Relaxed point defects in ZnMg4O5 (C2/m)

Each is one defect in a periodic cell, named by the atoms that it adds and removes. Nearby atoms may have rearranged, and its site needn't be the most stable one. Unless it was free, the lattice is the bulk crystal's, which may come from another functional.

One interstitial F atom (FMg40O50Zn10, atomic moments summing to 0.9 μB), loosely relaxed in r2SCAN:
101
Lattice="-9.8899 0 0.0027 1.3467 7.4604 6.3546 -1.3467 7.4604 -6.3546" pbc="T T T"
Zn -1.373 7.467 -6.332
O -7.708 7.437 -5.667
Mg -4.052 7.468 -5.059
Mg -9.024 8.964 -5.052
Mg -9.139 6.076 -5
O -5.404 8.924 -4.456
O -5.413 5.966 -4.395
O -10.377 7.486 -4.38
Mg -1.866 5.963 -3.786
Mg -6.779 7.46 -3.784
Mg -1.815 8.959 -3.811
Mg -6.736 4.475 -3.71
O -3.164 7.462 -3.159
O -8.115 8.954 -3.163
O -3.138 10.43 -3.189
O -3.204 4.476 -3.148
O -8.12 6.026 -3.07
Mg -4.493 8.947 -2.553
Mg -4.504 2.981 -2.506
Mg -9.458 4.475 -2.511
Mg -4.504 5.97 -2.507
Mg -9.448 7.476 -2.475
Mg -9.421 10.449 -2.516
Mg -4.48 11.936 -2.489
O -5.853 10.366 -2.046
O -0.93 2.977 -1.897
O -5.868 4.476 -1.883
O -0.93 5.974 -1.9
O -5.852 7.457 -1.896
O -0.904 8.959 -1.91
O -0.846 11.936 -1.928
Mg -7.162 11.936 -1.377
Mg -2.241 1.498 -1.256
Mg -2.25 4.475 -1.252
Mg -2.24 7.453 -1.257
Mg -7.173 8.97 -1.267
Mg -2.195 10.449 -1.286
Mg -7.207 2.969 -1.23
Mg -7.208 5.982 -1.231
O -3.537 8.932 -0.658
O -3.38 11.935 -0.722
O -8.521 1.463 -0.603
O -3.571 2.984 -0.639
O -8.528 4.476 -0.622
O -3.57 5.966 -0.64
O -8.519 7.491 -0.605
O -8.471 10.467 -0.613
O -8.472 13.405 -0.612
O -5.626 11.932 -0.129
Zn -4.962 1.529 0.011
Zn -0.021 2.987 0.024
Zn -4.956 4.476 0.015
Zn -0.019 5.965 0.016
Zn -4.964 7.416 0.007
Zn -0.028 8.947 0.014
Zn -4.849 10.228 0.012
Zn -0.002 11.935 0.035
Zn -4.847 13.636 0.008
O -1.4 1.496 0.666
O -6.352 2.978 0.668
O -1.398 4.477 0.665
O -6.353 5.971 0.668
O -1.398 7.456 0.664
O -6.362 8.972 0.688
O -1.391 10.419 0.67
O -1.391 13.452 0.67
Mg -2.738 11.936 1.246
Mg -2.721 2.989 1.287
Mg -7.678 4.475 1.29
Mg -2.72 5.964 1.287
Mg -7.679 7.447 1.302
Mg -2.705 8.943 1.296
Mg -7.793 10.335 1.354
F -6.837 11.935 1.382
O -8.997 2.986 1.945
O -4.051 4.476 1.909
O -8.997 5.965 1.943
O -4.058 7.488 1.897
O -9.032 8.926 1.972
O -4.067 10.445 1.96
O -9.145 11.936 2.001
Mg -5.406 2.971 2.514
Mg -0.466 4.476 2.545
Mg -5.407 5.981 2.513
Mg -0.469 7.452 2.544
Mg -5.432 8.951 2.572
Mg -0.52 10.45 2.569
O -6.748 4.476 3.162
O -1.792 5.982 3.166
O -6.769 7.458 3.191
O -1.817 8.95 3.196
O -6.773 10.384 3.286
Mg -8.075 5.964 3.839
Mg -3.147 7.465 3.802
Mg -8.103 8.935 3.88
O -4.507 6.045 4.307
O 0.443 7.453 4.449
O -4.505 8.955 4.461
Mg -0.848 5.962 5.069
Mg -5.827 7.442 5.089
O -2.19 7.477 5.697

One interstitial F atom (FMg40O50Zn10, charge +2, atomic moments summing to 0.9 μB), loosely relaxed in r2SCAN:
101
Lattice="-9.8899 0 0.0027 1.3467 7.4604 6.3546 -1.3467 7.4604 -6.3546" pbc="T T T"
O -7.664 7.465 -5.746
Mg -4.151 7.384 -5.057
O -10.343 7.487 -4.479
O -5.397 5.96 -4.445
O -5.45 8.965 -4.426
Mg -1.809 5.988 -3.864
Mg -6.763 7.477 -3.841
Mg -1.769 8.953 -3.714
O -3.119 4.474 -3.213
O -8.076 5.991 -3.219
O -8.101 8.965 -3.203
O -3.151 7.437 -3.144
O -3.148 10.491 -3.148
Mg -9.362 4.557 -2.626
Mg -9.41 7.476 -2.561
Mg -4.486 5.975 -2.543
Mg -4.488 8.966 -2.55
Mg -9.409 10.461 -2.549
F -0.899 3.051 -2.145
O -5.828 4.484 -1.959
O -0.882 5.946 -1.962
O -5.845 10.461 -1.952
O -0.885 11.954 -1.959
O -5.843 7.471 -1.95
O -0.884 8.955 -1.931
Mg -7.116 2.989 -1.34
Mg -2.265 4.535 -1.298
Mg -7.148 5.994 -1.316
Mg -2.231 7.465 -1.289
Mg -7.163 8.968 -1.308
Mg -2.231 10.469 -1.291
Mg -7.154 11.943 -1.317
O -8.413 1.527 -0.738
O -3.489 2.976 -0.704
O -8.485 4.484 -0.717
O -3.556 5.967 -0.657
O -8.495 7.467 -0.684
O -3.566 8.963 -0.67
O -8.5 10.461 -0.678
O -3.559 11.966 -0.665
O -8.479 13.443 -0.699
O -0.932 1.585 -0.087
Zn -4.928 1.506 -0.015
Zn -4.95 4.494 -0.037
Zn -9.877 6.015 -0.044
Zn -4.939 7.475 -0.034
Zn -9.872 8.963 -0.047
Zn -4.938 10.463 -0.037
Zn -9.885 11.932 -0.048
Zn -4.948 13.434 -0.04
Zn -9.666 3.138 0.054
O -6.31 3.01 0.61
O -1.341 4.438 0.576
O -6.318 5.985 0.608
O -1.376 7.463 0.604
O -6.317 8.97 0.612
O -1.393 10.461 0.59
O -6.324 11.95 0.612
O -1.371 13.475 0.603
O -1.667 1.512 1.123
Mg -7.634 1.495 1.243
Mg -7.641 7.477 1.223
Mg -2.719 8.962 1.23
Mg -7.646 10.457 1.23
Mg -2.718 11.946 1.238
Mg -7.637 13.44 1.238
Mg -2.809 3.08 1.29
Mg -7.606 4.51 1.267
Mg -2.712 5.996 1.251
O -8.973 2.987 1.921
O -4.047 4.51 1.898
O -8.974 5.966 1.862
O -4.031 7.475 1.888
O -8.981 8.976 1.893
O -4.036 10.458 1.89
O -8.98 11.955 1.882
Mg -0.482 10.471 2.376
Mg -5.417 2.994 2.52
Mg -0.459 4.489 2.515
Mg -5.385 5.984 2.493
Mg -0.443 7.459 2.451
Mg -5.377 8.967 2.479
Mg -5.383 11.947 2.486
O -6.733 4.491 3.145
O -1.787 5.983 3.13
O -6.713 7.459 3.124
O -1.775 8.974 3.099
O -6.751 10.465 3.139
Mg -7.994 8.903 3.738
Mg -3.137 4.497 3.816
Mg -8.065 5.961 3.754
Mg -3.141 7.456 3.767
Mg -3.127 10.463 3.771
O 0.473 7.461 4.311
O -4.485 5.983 4.392
O -4.449 8.965 4.382
Mg -1 8.888 4.912
Mg -0.867 5.975 5.037
Mg -5.767 7.479 5.023
O -2.194 7.471 5.674
Zn -8.422 7.361 6.262

One interstitial F atom (FMg80O100Zn20, charge -1), relaxed in r2SCAN:
201
Lattice="-2.6934 0 -12.7093 8.5432 -7.4604 -6.3573 -8.5432 -7.4604 6.3573" pbc="T T T"
O 4.058 -7.456 -15.884
Mg 2.716 -8.945 -15.231
Mg 2.716 -5.961 -15.23
O 1.363 -10.445 -14.622
O 1.396 -7.422 -14.597
O 1.352 -4.467 -14.629
Mg 4.966 -7.46 -13.983
Mg 0.021 -5.958 -13.971
Mg 0.024 -2.985 -13.975
Mg 0.034 -11.973 -13.948
Mg 0.033 -8.917 -13.947
O 3.648 -8.954 -13.363
O 3.637 -5.967 -13.368
O -1.326 -13.474 -13.288
O -1.311 -10.444 -13.34
O -1.326 -7.414 -13.286
O -1.304 -4.464 -13.349
O -1.305 -1.505 -13.349
Zn -2.692 -11.939 -12.708
Zn 2.254 -10.447 -12.715
Zn -2.693 -8.947 -12.705
Zn 2.256 -7.445 -12.71
Zn -2.693 -5.959 -12.687
Zn 2.246 -4.473 -12.703
Zn -2.689 -2.986 -12.704
Zn -2.694 -0.008 -12.687
O 5.805 -7.467 -12.06
O 0.858 -11.944 -12.047
O 0.858 -8.946 -12.047
O 0.857 -5.953 -12.042
O 0.856 -2.985 -12.045
Mg -0.471 -13.443 -11.415
Mg -0.469 -10.445 -11.429
Mg 4.481 -8.954 -11.442
Mg -0.47 -7.447 -11.414
Mg 4.462 -5.972 -11.445
Mg -0.469 -4.473 -11.423
Mg -0.47 -1.497 -11.424
O -1.797 -11.936 -10.766
O 3.156 -10.445 -10.806
O -1.797 -8.954 -10.766
O 3.151 -7.447 -10.805
O -1.795 -5.958 -10.754
O 3.133 -4.476 -10.775
O -1.793 -2.985 -10.768
Mg -3.154 -13.43 -10.174
Mg -3.155 -10.445 -10.174
Mg 1.796 -8.943 -10.201
Mg -3.153 -7.46 -10.173
Mg 6.735 -7.463 -10.184
Mg 1.784 -5.962 -10.177
Mg -3.154 -4.475 -10.168
Mg 1.782 -2.985 -10.172
Mg -3.154 -1.494 -10.169
O -4.493 -11.934 -9.526
O 0.449 -10.445 -9.545
O -4.493 -8.957 -9.525
O 5.406 -8.949 -9.549
O 0.447 -7.451 -9.536
O -4.484 -5.974 -9.526
O 5.384 -5.974 -9.528
O 0.446 -4.474 -9.521
O -4.485 -2.985 -9.528
Mg -0.883 -11.942 -8.881
Mg -5.834 -10.446 -8.876
Mg -0.883 -8.948 -8.88
Mg -5.827 -7.47 -8.872
Mg 4.057 -7.458 -8.904
Mg -0.89 -5.966 -8.873
Mg -5.826 -4.486 -8.874
Mg 4.036 -4.474 -8.876
Mg -0.89 -2.984 -8.876
O 2.706 -8.912 -8.374
O -2.25 -13.43 -8.281
O -2.247 -10.445 -8.269
O -7.191 -8.964 -8.272
O -2.25 -7.46 -8.281
O 7.637 -7.466 -8.283
O 2.693 -5.962 -8.284
O -2.249 -4.474 -8.275
O -2.249 -1.495 -8.275
O -7.146 -6.009 -8.239
Mg 1.402 -10.446 -7.697
Mg -3.588 -11.942 -7.622
Mg -3.589 -8.948 -7.622
Mg -8.522 -7.471 -7.614
Mg 1.38 -7.462 -7.641
Mg -3.577 -5.969 -7.625
Mg 1.36 -4.476 -7.622
Mg -3.576 -2.984 -7.625
O 0.057 -11.947 -7.021
O -4.916 -10.445 -7.005
O 0.056 -8.943 -7.021
O -4.907 -7.463 -7.011
O 4.987 -7.462 -7.009
O 0.038 -5.967 -7.004
O -4.894 -4.475 -7.007
O 0.035 -2.984 -7.001
Zn -1.383 -10.442 -6.371
Zn 3.649 -8.933 -6.4
Zn -6.286 -5.982 -6.353
Zn -1.365 -13.418 -6.35
Zn -6.299 -8.958 -6.344
Zn -1.369 -7.469 -6.349
Zn 3.589 -5.967 -6.345
Zn -1.349 -4.477 -6.35
Zn -1.35 -1.491 -6.348
O 2.486 -10.453 -6.071
O -2.802 -11.981 -5.72
O -2.805 -8.907 -5.72
O -7.686 -7.477 -5.685
O 2.207 -7.442 -5.698
O -2.739 -5.961 -5.702
O 2.209 -4.47 -5.701
O -2.733 -2.984 -5.702
Mg 0.858 -12.007 -5.12
Mg -4.071 -10.445 -5.075
Mg 0.846 -8.881 -5.114
Mg -4.083 -7.457 -5.088
Mg 5.828 -7.462 -5.071
Mg 0.882 -5.955 -5.07
Mg -4.062 -4.474 -5.085
Mg 0.88 -2.985 -5.076
O -0.823 -10.439 -4.506
O -0.456 -13.442 -4.425
O -5.411 -8.955 -4.418
O 4.52 -8.946 -4.409
O -10.339 -7.471 -4.398
O -0.459 -7.444 -4.424
O -5.393 -5.983 -4.449
O 4.501 -5.962 -4.418
O -0.447 -4.471 -4.427
O -0.447 -1.497 -4.427
F 1.345 -10.444 -4.208
Mg -1.867 -11.943 -3.826
Mg 3.197 -10.45 -3.82
Mg -1.872 -8.943 -3.824
Mg -6.76 -7.468 -3.821
Mg 3.143 -7.431 -3.792
Mg -1.81 -5.965 -3.827
Mg -6.747 -4.487 -3.844
Mg 3.135 -4.467 -3.816
Mg -1.805 -2.984 -3.828
O -8.098 -8.957 -3.164
O -3.161 -7.455 -3.17
O -8.097 -5.98 -3.179
O 1.798 -5.904 -3.166
O -3.138 -4.48 -3.192
O 1.805 -2.985 -3.176
O -3.226 -10.444 -3.137
O 1.88 -12.197 -2.986
O 1.872 -8.692 -2.981
Mg 0.467 -13.465 -2.499
Mg 0.465 -10.44 -2.505
Mg -4.509 -8.956 -2.518
Mg -9.434 -7.464 -2.516
Mg 0.464 -7.421 -2.496
Mg -4.487 -5.972 -2.549
Mg 0.469 -4.464 -2.527
Mg -4.479 -2.985 -2.53
Mg 0.469 -1.504 -2.527
O -5.837 -4.519 -2.019
O -0.91 -11.936 -1.923
O -5.87 -10.446 -1.914
O -0.913 -8.95 -1.921
O -5.851 -7.469 -1.928
O -0.907 -5.961 -1.926
O -0.874 -2.984 -1.94
Mg -2.231 -13.428 -1.269
Mg -2.24 -10.444 -1.276
Mg -7.183 -8.954 -1.265
Mg -2.232 -7.461 -1.268
Mg -7.163 -5.969 -1.286
Mg -2.208 -4.472 -1.286
Mg -2.208 -1.497 -1.285
O -3.555 -5.968 -0.652
O -3.456 -2.985 -0.697
O -3.566 -11.942 -0.64
O -3.567 -8.948 -0.64
O -8.505 -7.463 -0.647
Zn -4.95 -10.447 0.005
Zn -4.955 -7.465 0.013
Zn -4.89 -4.504 -0.046
O -1.398 -13.428 0.661
O -1.394 -10.445 0.659
O -6.334 -8.962 0.656
O -1.398 -7.462 0.662
O -6.334 -5.993 0.658
O -1.375 -4.483 0.658
O -1.375 -1.487 0.658
Mg -2.718 -11.937 1.28
Mg -2.718 -8.955 1.281
Mg -7.66 -7.474 1.286
Mg -2.714 -5.969 1.287
Mg -2.71 -2.985 1.262
O -4.044 -10.446 1.937
O -4.042 -7.469 1.94
O -4.02 -4.488 1.949
Mg -5.408 -8.964 2.541
Mg -5.396 -6.003 2.564
O -6.744 -7.526 3.191

One interstitial F atom (FMg80O100Zn20, charge +1), relaxed in r2SCAN:
201
Lattice="-2.6934 0 -12.7093 8.5432 -7.4604 -6.3573 -8.5432 -7.4604 6.3573" pbc="T T T"
O 4.032 -7.491 -15.819
Mg 2.709 -8.964 -15.212
Mg 2.697 -5.967 -15.22
O 1.35 -10.448 -14.641
O 1.339 -7.464 -14.625
O 1.338 -4.471 -14.627
Mg 0.068 -11.948 -14.006
Mg 0.037 -8.943 -13.979
Mg 4.955 -7.479 -13.959
Mg 0.017 -5.967 -13.976
Mg 0.027 -2.989 -13.985
O -1.195 -13.425 -13.43
O -1.302 -10.441 -13.393
O -1.311 -7.467 -13.36
O -1.309 -4.476 -13.36
O -1.281 -1.506 -13.383
O 3.634 -8.969 -13.343
O 3.629 -5.97 -13.348
Zn -2.58 -0.113 -12.762
Zn 2.263 -10.452 -12.705
Zn -2.701 -8.909 -12.699
Zn 2.246 -7.46 -12.702
Zn -2.691 -5.956 -12.708
Zn 2.244 -4.474 -12.704
Zn -2.485 -11.79 -12.603
O 0.868 -11.928 -12.054
O 0.862 -8.951 -12.054
O 5.807 -7.464 -12.063
O 0.859 -5.969 -12.053
O 0.864 -2.986 -12.054
Mg -0.418 -10.421 -11.404
Mg 4.48 -8.964 -11.436
Mg -0.463 -7.454 -11.431
Mg 4.465 -5.976 -11.449
Mg -0.463 -4.476 -11.433
Mg -0.447 -1.503 -11.427
O 3.154 -10.45 -10.778
O -1.792 -8.962 -10.787
O 3.149 -7.464 -10.78
O -1.792 -5.969 -10.783
O 3.153 -4.475 -10.779
O -1.794 -2.977 -10.788
O -1.781 -11.94 -10.744
Mg 1.795 -8.953 -10.177
Mg -3.149 -7.454 -10.176
Mg 6.746 -7.487 -10.226
Mg 1.788 -5.967 -10.18
Mg -3.15 -4.475 -10.178
Mg 1.792 -2.986 -10.181
Mg -3.162 -1.485 -10.174
Mg -3.167 -10.439 -10.148
Mg -3.129 -13.438 -10.042
O 5.4 -5.96 -9.57
O -4.51 -11.898 -9.457
O 0.459 -10.442 -9.526
O 5.392 -8.957 -9.542
O -4.49 -8.946 -9.535
O 0.454 -7.46 -9.532
O -4.481 -5.968 -9.539
O 0.454 -4.477 -9.533
O -4.492 -2.987 -9.535
Mg -0.87 -11.932 -8.87
Mg -5.838 -10.432 -8.852
Mg -0.884 -8.945 -8.882
Mg -5.817 -7.456 -8.889
Mg 4.032 -7.485 -8.903
Mg -0.885 -5.967 -8.885
Mg -5.815 -4.48 -8.891
Mg -0.886 -2.988 -8.887
O 7.649 -7.492 -8.395
O -2.238 -13.431 -8.253
O -2.243 -10.438 -8.278
O -7.185 -8.952 -8.286
O 2.696 -8.956 -8.285
O -2.244 -7.461 -8.285
O -7.156 -5.968 -8.304
O 2.709 -5.971 -8.281
O -2.244 -4.476 -8.286
O -2.243 -1.493 -8.283
Mg 6.195 -6.062 -7.756
Mg -3.591 -11.921 -7.605
Mg 1.373 -10.446 -7.633
Mg -3.574 -8.945 -7.622
Mg -8.47 -7.462 -7.643
Mg 1.368 -7.459 -7.631
Mg -3.569 -5.967 -7.63
Mg 1.368 -4.481 -7.635
Mg -3.572 -2.989 -7.629
O 0.045 -11.936 -7.007
O -4.911 -10.426 -6.986
O 0.043 -8.95 -7.01
O -4.897 -7.458 -7.007
O 4.986 -7.472 -7.007
O 0.044 -5.97 -7.008
O -4.898 -4.479 -7.009
O 0.048 -2.99 -7.018
Zn -1.336 -13.441 -6.37
Zn -1.341 -10.429 -6.377
Zn 3.582 -8.969 -6.364
Zn -1.347 -7.453 -6.358
Zn -6.273 -5.967 -6.358
Zn -1.345 -4.476 -6.359
Zn -1.343 -1.509 -6.369
Zn -6.286 -8.95 -6.345
Zn 3.59 -5.97 -6.335
O -2.749 -11.932 -5.725
O 2.209 -10.445 -5.705
O -2.731 -8.954 -5.7
O -7.665 -7.469 -5.699
O 2.209 -7.464 -5.705
O -2.73 -5.971 -5.703
O 2.216 -4.475 -5.709
O -2.733 -2.99 -5.705
Mg 0.888 -11.938 -5.094
Mg -4.075 -10.434 -5.083
Mg 0.882 -8.944 -5.099
Mg -4.058 -7.459 -5.081
Mg -8.985 -5.983 -5.091
Mg 0.877 -5.969 -5.082
Mg -4.058 -4.48 -5.081
Mg 0.881 -2.991 -5.095
Mg 5.737 -7.544 -5.025
O -0.439 -1.509 -4.461
O -0.442 -13.417 -4.43
O -0.444 -10.444 -4.432
O -5.385 -8.952 -4.416
O 4.48 -8.974 -4.415
O -0.445 -7.465 -4.424
O -10.346 -7.447 -4.434
O -5.385 -5.97 -4.426
O 4.425 -5.967 -4.389
O -0.445 -4.481 -4.43
Mg -1.838 -11.927 -3.946
Mg 3.148 -10.449 -3.835
Mg -1.807 -8.949 -3.832
Mg -6.744 -7.46 -3.823
Mg 3.112 -7.455 -3.809
Mg -1.806 -5.97 -3.829
Mg -6.742 -4.482 -3.821
Mg 3.108 -4.48 -3.806
Mg -1.807 -2.993 -3.834
O 1.782 -11.934 -3.184
O -3.128 -10.457 -3.174
O -8.087 -8.954 -3.177
O 1.804 -8.942 -3.182
O -3.141 -7.466 -3.174
O -8.089 -5.97 -3.177
O 1.777 -5.968 -3.168
O -3.142 -4.48 -3.178
O 1.797 -2.989 -3.185
Mg 0.536 -13.508 -2.566
Mg 0.519 -10.378 -2.588
Mg 0.463 -1.517 -2.57
Mg -4.495 -11.931 -2.539
Mg -4.488 -8.945 -2.534
Mg -9.417 -7.469 -2.526
Mg 0.454 -7.447 -2.529
Mg -4.482 -5.968 -2.532
Mg 0.454 -4.481 -2.531
Mg -4.481 -2.992 -2.533
F -0.912 -11.872 -2.125
O -5.836 -10.447 -1.927
O -0.896 -8.986 -1.926
O -5.842 -7.461 -1.929
O -0.906 -5.975 -1.925
O -5.843 -4.478 -1.927
O -0.897 -2.991 -1.931
Mg -2.276 -10.398 -1.251
Mg -7.172 -8.954 -1.279
Mg -2.233 -7.451 -1.278
Mg -7.167 -5.969 -1.278
Mg -2.231 -4.478 -1.28
Mg -2.218 -1.503 -1.29
O -3.505 -11.956 -0.673
O -8.496 -7.461 -0.656
O -3.555 -5.967 -0.654
O -3.554 -2.981 -0.652
O -3.56 -8.951 -0.648
O -0.934 -13.333 -0.075
Zn -4.97 -10.439 -0.006
Zn -4.946 -7.453 -0.003
Zn -4.94 -4.476 -0.007
Zn -0.003 -3.003 0.001
O -1.379 -10.468 0.637
O -6.328 -8.956 0.642
O -1.388 -7.461 0.648
O -6.33 -5.969 0.649
O -1.388 -4.473 0.65
O -1.387 -1.462 0.645
O -1.684 -13.419 1.152
Mg -2.809 -11.853 1.328
Mg -2.717 -8.932 1.284
Mg -7.652 -7.471 1.252
Mg -2.712 -5.965 1.272
Mg -2.713 -2.994 1.272
O -4.062 -10.423 1.933
O -4.036 -7.458 1.921
O -4.043 -4.477 1.923
Mg -5.402 -8.953 2.524
Mg -5.384 -5.972 2.513
O -6.72 -7.479 3.151
